Relaxed crystal structures

YHSe (P4/nmm), relaxed in r2SCAN:
{"group": "P4/nmm", "origin": 2, "cell": {"a": 3.863, "c": 6.794}, "sites": [["Y", "2c", 0.25, 0.25, 0.2006], ["Se", "2c", 0.25, 0.25, 0.6571], ["H", "2a", 0.75, 0.25, 0]]}
